Relaxed structures from a DFT study of the reaction O-H* + SiMe3(NMe2) → O-SiMe3* + HNMe2 (first ligand exchange) on α-quartz SiO2(10-10) with 7.6 vicinal silanols per nm²

They can include metastable forms and reference structures, such as a clean host or a free molecule. Learned potentials proposed many of the starting structures, and made any amorphous part.

A slab (C3H28O70Si31), relaxed in r2SCAN+rVV10 with the first 50 atoms held:
132
Lattice="11.1211 0 0 0.9374 11.7659 0 0 0 27.5" pbc="T T F"
O 2.27 1.44 6
O 9.13 3.794 6
O 4.869 6.147 6
O 11.729 8.5 6
O 7.468 10.853 6
H 1.326 1.627 6.058
H 8.186 3.98 6.058
H 3.925 6.333 6.058
H 10.785 8.686 6.058
H 6.524 11.04 6.058
H 9.506 0.821 6.15
H 5.246 3.174 6.15
H 0.985 5.527 6.15
H 7.845 7.88 6.15
H 3.584 10.234 6.15
O 10.154 1.363 6.607
O 5.894 3.716 6.607
O 1.632 6.069 6.607
O 8.493 8.422 6.607
O 4.232 10.776 6.607
Si 2.844 0.477 7.166
Si 9.704 2.83 7.166
Si 5.443 5.183 7.166
Si 1.182 7.536 7.166
Si 8.042 9.89 7.166
O 4.239 1.069 7.729
O 11.099 3.422 7.729
O 6.838 5.776 7.729
O 2.577 8.129 7.729
O 9.437 10.482 7.729
O 1.736 0.404 8.334
O 8.596 2.757 8.334
O 4.335 5.11 8.334
O 11.196 7.464 8.334
O 6.935 9.817 8.334
O 6.589 1.14 8.897
O 2.328 3.493 8.897
O 9.188 5.846 8.897
O 4.928 8.199 8.897
O 11.788 10.552 8.897
Si 5.005 1.33 9.123
Si 0.744 3.684 9.123
Si 7.604 6.037 9.123
Si 3.343 8.39 9.123
Si 10.203 10.743 9.123
Si 8.002 1.723 9.425
Si 3.741 4.076 9.425
Si 10.601 6.429 9.425
Si 6.34 8.782 9.425
Si 2.079 11.135 9.425
O 4.745 2.837 9.648
O 7.344 7.544 9.647
O 9.004 0.482 9.652
O 0.485 5.189 9.654
O 3.082 9.895 9.652
O 4.449 0.284 10.217
O 11.276 2.628 10.191
O 2.793 7.342 10.218
O 9.648 9.695 10.217
O 7.085 5.004 10.255
O 0.936 0.152 10.815
O 7.791 2.51 10.817
O 3.547 4.862 10.817
O 10.4 7.21 10.817
O 6.139 9.572 10.815
Si 0.548 1.616 11.378
Si 7.457 3.968 11.439
Si 3.226 6.335 11.399
Si 10.049 8.676 11.398
Si 5.784 11.037 11.404
O 1.832 2.221 12.142
O 4.559 6.909 12.12
O 8.766 4.481 12.244
O 11.364 9.243 12.154
O 7.089 11.603 12.176
O 10.383 1.457 12.338
O 6.179 3.854 12.418
O 1.981 6.227 12.415
O 8.776 8.547 12.38
O 4.501 10.91 12.375
O 4.226 2.232 13.25
O 11.153 4.682 13.355
O 6.874 7.008 13.434
O 2.599 9.354 13.404
O 9.424 11.719 13.438
Si 2.662 2.536 13.485
Si 5.286 7.271 13.517
Si 1.011 9.601 13.527
Si 6.897 0.208 13.56
Si 9.957 0.601 13.644
Si 9.565 4.906 13.579
Si 5.636 2.952 13.654
Si 1.489 5.319 13.662
Si 8.332 7.68 13.674
Si 4.053 10.034 13.661
O 6.69 1.759 13.932
O 2.514 4.094 13.879
O 9.383 6.477 13.899
O 5.105 8.831 13.871
O 11.932 11.158 13.884
O 2.124 1.592 14.709
O 4.675 6.35 14.722
O 11.582 8.656 14.744
O 9.049 4.029 14.841
O 7.292 11.012 14.768
O 10.153 1.542 14.946
H 9.729 2.424 14.897
H 2.829 0.044 15
H 1.185 1.643 14.95
O 5.514 3.803 15.006
H 5.163 4.714 14.958
O 1.609 6.209 15.011
H 3.74 6.445 14.964
H 1.174 7.088 15.004
O 8.499 8.606 14.991
H 10.64 8.71 14.98
H 8.04 9.473 15.004
O 4.196 10.928 14.998
H 6.354 11.055 15.015
H 6.914 5.808 16.246
Si 8.824 4.259 16.51
H 8.396 6.711 16.596
H 6.948 2.676 16.69
H 11.105 5.208 16.81
C 7.842 5.8 16.82
H 8.492 1.838 16.937
C 7.939 2.757 17.138
H 11.098 3.463 17.078
C 10.531 4.384 17.24
H 7.568 5.834 17.878
H 7.814 2.839 18.221
H 10.476 4.547 18.319

A slab (C3H28O70Si31), relaxed in r2SCAN+rVV10 with the first 50 atoms held:
132
Lattice="11.1211 0 0 0.9374 11.7659 0 0 0 27.5" pbc="T T F"
O 2.27 1.44 6
O 9.13 3.794 6
O 4.869 6.147 6
O 11.729 8.5 6
O 7.468 10.853 6
H 1.326 1.627 6.058
H 8.186 3.98 6.058
H 3.925 6.333 6.058
H 10.785 8.686 6.058
H 6.524 11.04 6.058
H 9.506 0.821 6.15
H 5.246 3.174 6.15
H 0.985 5.527 6.15
H 7.845 7.88 6.15
H 3.584 10.234 6.15
O 10.154 1.363 6.607
O 5.894 3.716 6.607
O 1.632 6.069 6.607
O 8.493 8.422 6.607
O 4.232 10.776 6.607
Si 2.844 0.477 7.166
Si 9.704 2.83 7.166
Si 5.443 5.183 7.166
Si 1.182 7.536 7.166
Si 8.042 9.89 7.166
O 4.239 1.069 7.729
O 11.099 3.422 7.729
O 6.838 5.776 7.729
O 2.577 8.129 7.729
O 9.437 10.482 7.729
O 1.736 0.404 8.334
O 8.596 2.757 8.334
O 4.335 5.11 8.334
O 11.196 7.464 8.334
O 6.935 9.817 8.334
O 6.589 1.14 8.897
O 2.328 3.493 8.897
O 9.188 5.846 8.897
O 4.928 8.199 8.897
O 11.788 10.552 8.897
Si 5.005 1.33 9.123
Si 0.744 3.684 9.123
Si 7.604 6.037 9.123
Si 3.343 8.39 9.123
Si 10.203 10.743 9.123
Si 8.002 1.723 9.425
Si 3.741 4.076 9.425
Si 10.601 6.429 9.425
Si 6.34 8.782 9.425
Si 2.079 11.135 9.425
O 4.747 2.836 9.649
O 9.005 0.482 9.65
O 0.484 5.19 9.651
O 7.341 7.542 9.656
O 3.083 9.895 9.654
O 4.44 0.282 10.222
O 11.317 2.634 10.222
O 7.07 4.987 10.222
O 2.799 7.345 10.223
O 9.629 9.69 10.203
O 0.938 0.152 10.82
O 7.815 2.505 10.821
O 3.557 4.865 10.815
O 10.39 7.212 10.815
O 6.112 9.562 10.819
Si 0.693 1.646 11.4
Si 7.545 3.992 11.396
Si 3.223 6.333 11.402
Si 10.045 8.683 11.387
Si 5.821 11.042 11.401
O 2.087 2.21 11.997
O 8.909 4.547 12.071
O 4.554 6.892 12.143
O 11.37 9.256 12.113
O 7.186 11.6 12.058
O 1.967 6.222 12.405
O 8.794 8.562 12.401
O 10.659 1.583 12.523
O 6.344 3.922 12.464
O 4.627 10.942 12.493
O 9.595 11.709 13.078
O 4.406 2.298 13.244
O 2.632 9.312 13.239
Si 7.098 0.196 13.375
Si 2.811 2.532 13.413
O 11.212 4.634 13.401
O 6.901 6.988 13.408
Si 9.625 4.883 13.483
Si 5.311 7.217 13.529
Si 1.056 9.581 13.465
Si 5.831 2.943 13.646
Si 10.046 0.595 13.65
Si 1.553 5.28 13.66
Si 8.363 7.646 13.667
Si 4.056 9.973 13.653
O 6.872 1.722 13.838
O 2.621 4.088 13.803
O 9.412 6.438 13.854
O 5.091 8.768 13.928
O 11.991 11.118 13.901
O 2.176 1.671 14.612
O 7.541 10.993 14.61
H 2.385 0.725 14.689
O 9.03 3.936 14.673
O 4.771 6.248 14.73
O 11.684 8.599 14.683
H 8.101 4.029 14.934
H 9.57 2.276 15.029
O 5.894 3.76 15.042
H 5.466 4.64 15.045
O 1.719 6.154 15.016
H 3.826 6.274 14.962
H 1.286 7.032 15.002
O 8.513 8.526 15.016
H 10.755 8.641 14.959
H 8.145 9.432 14.969
O 3.9 10.85 14.999
O 9.817 1.334 15.053
H 7.08 11.421 15.338
H 2.603 8.467 16.536
H 4.349 8.181 16.63
Si 3.836 10.609 16.662
H 1.522 11.446 16.801
H 4.813 0.383 16.983
C 3.534 8.807 16.997
H 6.283 10.44 17.014
H 1.729 0.97 17.134
C 5.499 11.137 17.32
C 2.466 11.676 17.302
H 3.443 8.634 18.072
H 5.506 11.159 18.412
H 2.327 11.519 18.374
